Relaxed structures: Rb2TeO2F4

A uniaxial stress strained Rb2TeO2F4 along [001]. Positive strain is tensile. Indices refer to the conventional cell of the ordered crystal (I4/m). The atoms and the rest of the lattice relaxed, so that the only stress is the imposed one.

Rb2TeO2F4 (I4/m), relaxed in MS-PBEl (VASP):
{"group": "I4/m", "cell": {"a": 6.214, "c": 10.025}, "sites": [["F", "8h", 0.1628, 0.2731, 0], ["O", "4e", 0, 0, 0.1826], ["Rb", "4d", 0, 0.5, 0.25], ["Te", "2a", 0, 0, 0]]}

Rb2TeO2F4 (I4/m), relaxed in r2SCAN+D3(BJ) (our DFT code):
{"group": "I4/m", "cell": {"a": 5.87, "c": 9.59}, "sites": [["F", "8h", 0.1983, 0.2654, 0], ["O", "4e", 0, 0, 0.1882], ["Rb", "4d", 0, 0.5, 0.25], ["Te", "2a", 0, 0, 0]]}

Rb2TeO2F4 (I4/m), -0.8% uniaxial strain along [001], relaxed in r2SCAN (our DFT code):
{"group": "I4/m", "cell": {"a": 5.937, "c": 9.724}, "sites": [["F", "8h", 0.1811, 0.2733, 0], ["O", "4e", 0, 0, 0.1858], ["Rb", "4d", 0, 0.5, 0.25], ["Te", "2a", 0, 0, 0]]}

Rb2TeO2F4 (I4/m), -0.8% uniaxial strain along [001], relaxed in PBEsol (our DFT code):
{"group": "I4/m", "cell": {"a": 5.97, "c": 9.766}, "sites": [["F", "8h", 0.1689, 0.2815, 0], ["O", "4e", 0, 0, 0.186], ["Rb", "4d", 0, 0.5, 0.25], ["Te", "2a", 0, 0, 0]]}

Rb2TeO2F4 (I4/m), -0.8% uniaxial strain along [001], relaxed in MS-PBEl (VASP):
{"group": "I4/m", "cell": {"a": 6.23, "c": 9.946}, "sites": [["F", "8h", 0.1643, 0.2714, 0], ["O", "4e", 0, 0, 0.1839], ["Rb", "4d", 0, 0.5, 0.25], ["Te", "2a", 0, 0, 0]]}

Rb2TeO2F4 (I4/m), -1.6% uniaxial strain along [001], relaxed in r2SCAN (our DFT code):
{"group": "I4/m", "cell": {"a": 5.949, "c": 9.646}, "sites": [["F", "8h", 0.1851, 0.2699, 0], ["O", "4e", 0, 0, 0.1872], ["Rb", "4d", 0, 0.5, 0.25], ["Te", "2a", 0, 0, 0]]}

Rb2TeO2F4 (I4/m), -1.6% uniaxial strain along [001], relaxed in PBEsol (our DFT code):
{"group": "I4/m", "cell": {"a": 5.983, "c": 9.688}, "sites": [["F", "8h", 0.1709, 0.2796, 0], ["O", "4e", 0, 0, 0.1875], ["Rb", "4d", 0, 0.5, 0.25], ["Te", "2a", 0, 0, 0]]}

Rb2TeO2F4 (I4/m), -1.6% uniaxial strain along [001], relaxed in MS-PBEl (VASP):
{"group": "I4/m", "cell": {"a": 6.244, "c": 9.866}, "sites": [["F", "8h", 0.1663, 0.2695, 0], ["O", "4e", 0, 0, 0.1854], ["Rb", "4d", 0, 0.5, 0.25], ["Te", "2a", 0, 0, 0]]}

Rb2TeO2F4 (I4/m), -2.4% uniaxial strain along [001], relaxed in r2SCAN (our DFT code):
{"group": "I4/m", "cell": {"a": 5.96, "c": 9.567}, "sites": [["F", "8h", 0.1896, 0.2662, 0], ["O", "4e", 0, 0, 0.1887], ["Rb", "4d", 0, 0.5, 0.25], ["Te", "2a", 0, 0, 0]]}

Rb2TeO2F4 (I4/m), -2.4% uniaxial strain along [001], relaxed in PBEsol (our DFT code):
{"group": "I4/m", "cell": {"a": 5.997, "c": 9.609}, "sites": [["F", "8h", 0.1733, 0.2774, 0], ["O", "4e", 0, 0, 0.1889], ["Rb", "4d", 0, 0.5, 0.25], ["Te", "2a", 0, 0, 0]]}

Rb2TeO2F4 (I4/m), -2.4% uniaxial strain along [001], relaxed in MS-PBEl (VASP):
{"group": "I4/m", "cell": {"a": 6.256, "c": 9.786}, "sites": [["F", "8h", 0.1692, 0.2672, 0], ["O", "4e", 0, 0, 0.1868], ["Rb", "4d", 0, 0.5, 0.25], ["Te", "2a", 0, 0, 0]]}

Rb2TeO2F4 (I4/m), -2.4% uniaxial strain along [001], relaxed in r2SCAN+D3(BJ) (our DFT code):
{"group": "I4/m", "cell": {"a": 5.902, "c": 9.359}, "sites": [["F", "8h", 0.2208, 0.2451, 0], ["O", "4e", 0, 0, 0.1927], ["Rb", "4d", 0, 0.5, 0.25], ["Te", "2a", 0, 0, 0]]}

Rb2TeO2F4 (I4/m), -2.4% uniaxial strain along [001], other dimensions held, relaxed in r2SCAN (our DFT code):
{"group": "I4/m", "cell": {"a": 5.924, "c": 9.567}, "sites": [["F", "8h", 0.1932, 0.2657, 0], ["O", "4e", 0, 0, 0.1887], ["Rb", "4d", 0, 0.5, 0.25], ["Te", "2a", 0, 0, 0]]}

Rb2TeO2F4 (I4/m), -2.4% uniaxial strain along [001], other dimensions held, relaxed in PBEsol (our DFT code):
{"group": "I4/m", "cell": {"a": 5.954, "c": 9.609}, "sites": [["F", "8h", 0.1782, 0.2768, 0], ["O", "4e", 0, 0, 0.1889], ["Rb", "4d", 0, 0.5, 0.25], ["Te", "2a", 0, 0, 0]]}

Rb2TeO2F4 (I4/m), -2.4% uniaxial strain along [001], other dimensions held, relaxed in MS-PBEl (VASP):
{"group": "I4/m", "cell": {"a": 6.215, "c": 9.786}, "sites": [["F", "8h", 0.173, 0.2669, 0], ["O", "4e", 0, 0, 0.1868], ["Rb", "4d", 0, 0.5, 0.25], ["Te", "2a", 0, 0, 0]]}
